Relaxed surfaces of Ba4Sn4Cs (Pmmn)

Miller indices refer to the conventional cell with roughly a = 5.3 Å, b = 4.7 Å, c = 32.9 Å. A slab's termination, or an adsorbate's site, needn't be the most stable one. Unless it was free, the lattice is the bulk crystal's, which may come from another functional.

A (001) slab (8 Ba, 2 Cs and 8 Sn atoms, net moment 0.9 μB), relaxed in r2SCAN+rVV10:
18
Lattice="4.6884 0 0 0 5.3226 0 0 0 45.2541" pbc="T T F"
Cs 1.172 1.331 8.128
Ba 3.516 3.992 11.537
Sn 1.172 1.331 12.278
Sn 3.516 1.331 14.122
Ba 1.172 3.992 14.904
Ba 3.516 1.331 17.784
Sn 1.172 3.992 18.576
Sn 3.516 3.992 20.4
Ba 1.172 1.331 21.183
Ba 3.516 3.992 24.071
Sn 1.172 1.331 24.854
Sn 3.516 1.331 26.678
Ba 1.172 3.992 27.47
Ba 3.516 1.331 30.35
Sn 1.172 3.992 31.132
Sn 3.516 3.992 32.976
Ba 1.172 1.331 33.717
Cs 3.516 3.992 37.126

A (102) slab (24 Ba, 6 Cs and 24 Sn atoms, net moment 0.7 μB), relaxed in r2SCAN+rVV10 with the first 22 atoms held:
54
Lattice="4.6884 0 0 0 34.4388 0 0 0 31.1092" pbc="T T F"
Ba 3.516 20.196 12.653
Ba 1.172 2.539 12.795
Ba 3.516 26.964 13.252
Ba 1.172 9.307 13.394
Ba 3.516 33.756 13.843
Ba 3.516 6.102 14.436
Sn 3.516 23.486 14.382
Cs 3.516 13.319 14.889
Sn 1.172 21.734 14.952
Sn 3.516 30.269 14.976
Sn 1.172 28.536 15.539
Sn 3.516 2.612 15.57
Sn 1.172 0.879 16.133
Sn 3.516 9.415 16.157
Cs 1.172 17.83 16.221
Sn 1.172 7.663 16.727
Ba 1.172 25.046 16.673
Ba 1.172 31.831 17.267
Ba 3.516 21.841 17.715
Ba 1.172 4.185 17.857
Ba 3.516 28.609 18.314
Ba 1.172 10.952 18.456
Ba 3.516 25.566 8.328
Ba 1.172 7.715 8.444
Ba 3.516 32.237 8.924
Ba 3.516 4.333 9.446
Sn 3.516 22.162 9.515
Cs 3.516 11.7 9.727
Sn 3.516 28.757 9.801
Sn 1.172 20.521 9.98
Cs 1.172 16.689 10.106
Sn 3.516 0.938 10.455
Sn 1.172 27.04 10.467
Sn 3.516 7.726 11.059
Sn 1.172 33.663 11.118
Sn 1.172 5.954 11.638
Ba 1.172 23.655 11.717
Ba 1.172 30.219 12.214
Ba 3.516 0.929 18.896
Ba 3.516 7.493 19.392
Sn 3.516 25.194 19.471
Sn 3.516 31.925 19.991
Sn 1.172 23.423 20.05
Sn 3.516 4.108 20.642
Sn 1.172 30.21 20.654
Cs 3.516 14.459 21.003
Sn 3.516 10.627 21.13
Sn 1.172 2.391 21.308
Cs 1.172 19.448 21.382
Sn 1.172 8.986 21.594
Ba 1.172 26.815 21.664
Ba 1.172 33.35 22.185
Ba 3.516 23.433 22.665
Ba 1.172 5.582 22.782

A (110) slab (24 Ba, 6 Cs and 24 Sn atoms, net moment 3.8 μB), relaxed in r2SCAN+rVV10 with the first 18 atoms held:
54
Lattice="7.0931 0 0 0 32.7523 0 0 0 25.1754" pbc="T T F"
Ba 3.323 1.444 11.708
Sn 6.869 2.222 11.708
Sn 3.323 10.332 11.708
Ba 6.869 11.084 11.708
Cs 3.323 14.437 11.708
Cs 6.869 18.315 11.708
Ba 3.323 21.668 11.708
Sn 6.869 22.42 11.708
Sn 3.323 30.53 11.708
Ba 6.869 31.308 11.708
Sn 5.32 4.044 13.467
Ba 1.773 4.833 13.467
Ba 5.32 7.714 13.467
Sn 1.773 8.49 13.467
Sn 5.32 24.263 13.467
Ba 1.773 25.039 13.467
Ba 5.32 27.92 13.467
Sn 1.773 28.708 13.467
Cs 6.575 14.105 7.42
Cs 3.028 18.648 7.42
Ba 6.543 1.418 8.147
Ba 2.997 31.334 8.147
Ba 3.05 10.926 8.206
Ba 6.596 21.826 8.206
Sn 3.004 2.2 8.329
Sn 6.588 10.347 8.329
Sn 3.041 22.405 8.329
Sn 6.551 30.552 8.329
Sn 1.373 3.991 9.939
Ba 4.913 4.848 9.88
Ba 1.362 7.66 9.918
Ba 4.908 25.093 9.918
Ba 1.367 27.904 9.88
Sn 4.92 28.761 9.939
Sn 4.934 8.527 9.952
Sn 1.387 24.225 9.952
Sn 3.711 2.279 15.24
Sn 0.177 10.278 15.23
Ba 3.73 11.017 15.205
Ba 0.184 21.735 15.205
Sn 3.724 22.474 15.23
Sn 0.164 30.474 15.24
Ba 0.171 1.418 15.297
Ba 3.718 31.334 15.297
Cs 0.102 14.05 16.193
Cs 3.649 18.702 16.193
Sn 2.08 4.078 16.842
Sn 5.608 8.499 16.849
Sn 2.061 24.254 16.849
Sn 5.626 28.674 16.842
Ba 5.629 4.881 17.016
Ba 2.086 7.71 17.041
Ba 5.633 25.042 17.041
Ba 2.083 27.871 17.016

A (110) slab (24 Ba, 6 Cs and 24 Sn atoms, net moment 0.1 μB), relaxed in r2SCAN+rVV10 with the first 28 atoms held:
54
Lattice="7.0931 0 0 0 32.7523 0 0 0 26.9345" pbc="T T F"
Ba 3.323 1.444 11.708
Sn 6.869 2.222 11.708
Sn 3.323 10.332 11.708
Ba 6.869 11.084 11.708
Cs 3.323 14.437 11.708
Cs 6.869 18.315 11.708
Ba 3.323 21.668 11.708
Sn 6.869 22.42 11.708
Sn 3.323 30.53 11.708
Ba 6.869 31.308 11.708
Sn 5.32 4.044 13.467
Ba 1.773 4.833 13.467
Ba 5.32 7.714 13.467
Sn 1.773 8.49 13.467
Sn 5.32 24.263 13.467
Ba 1.773 25.039 13.467
Ba 5.32 27.92 13.467
Sn 1.773 28.708 13.467
Ba 0.224 1.444 15.226
Sn 3.77 2.222 15.226
Sn 0.224 10.332 15.226
Ba 3.77 11.084 15.226
Cs 0.224 14.437 15.226
Cs 3.77 18.315 15.226
Ba 0.224 21.668 15.226
Sn 3.77 22.42 15.226
Sn 0.224 30.53 15.226
Ba 3.77 31.308 15.226
Ba 6.529 1.433 8.166
Ba 2.982 31.319 8.166
Sn 2.988 2.214 8.339
Sn 6.534 30.539 8.339
Sn 1.372 4.019 9.942
Ba 4.91 4.903 9.899
Ba 1.455 7.743 9.893
Ba 5.001 25.01 9.893
Ba 1.364 27.849 9.899
Sn 4.918 28.733 9.942
Sn 4.994 8.532 10.105
Sn 1.447 24.22 10.105
Sn 2.145 4.029 16.834
Sn 5.691 28.723 16.834
Ba 5.658 4.797 17.044
Ba 2.198 7.612 17.002
Sn 5.71 8.491 16.967
Sn 2.164 24.261 16.967
Ba 5.744 25.14 17.002
Ba 2.112 27.955 17.044
Sn 4.066 10.294 18.605
Sn 0.519 22.458 18.605
Ba 0.513 10.86 18.73
Ba 4.06 21.892 18.73
Cs 4.063 14.094 19.369
Cs 0.517 18.658 19.369

A (101) slab (16 Ba, 4 Cs and 16 Sn atoms, net moment 4.1 μB), relaxed in r2SCAN+rVV10 with the first 12 atoms held:
36
Lattice="4.6884 0 0 0 33.182 0 0 0 26.7352" pbc="T T F"
Cs 1.172 18.292 11.743
Ba 3.516 1.212 11.822
Sn 3.516 30.775 12.411
Sn 1.172 28.977 12.703
Ba 1.172 11.154 12.903
Ba 1.172 25.355 13.292
Ba 3.516 7.827 13.444
Ba 3.516 22.028 13.832
Sn 3.516 4.205 14.032
Sn 1.172 2.407 14.325
Ba 1.172 31.97 14.913
Cs 3.516 14.89 14.992
Ba 3.516 7.059 8.346
Ba 3.516 21.715 8.576
Sn 3.516 3.459 8.93
Sn 1.172 1.756 9.177
Cs 3.516 13.608 9.285
Ba 1.172 31.298 9.693
Ba 3.516 27.701 10.266
Sn 3.516 9.964 10.362
Sn 1.172 8.171 10.699
Sn 3.516 24.192 10.865
Sn 1.172 22.325 11.109
Ba 1.172 4.67 11.353
Ba 3.516 28.512 15.382
Sn 3.516 10.857 15.626
Sn 1.172 8.99 15.87
Sn 3.516 25.011 16.036
Sn 1.172 23.218 16.373
Ba 1.172 5.481 16.469
Ba 3.516 1.884 17.042
Cs 1.172 19.574 17.451
Sn 3.516 31.426 17.558
Sn 1.172 29.723 17.805
Ba 1.172 11.467 18.16
Ba 1.172 26.123 18.39
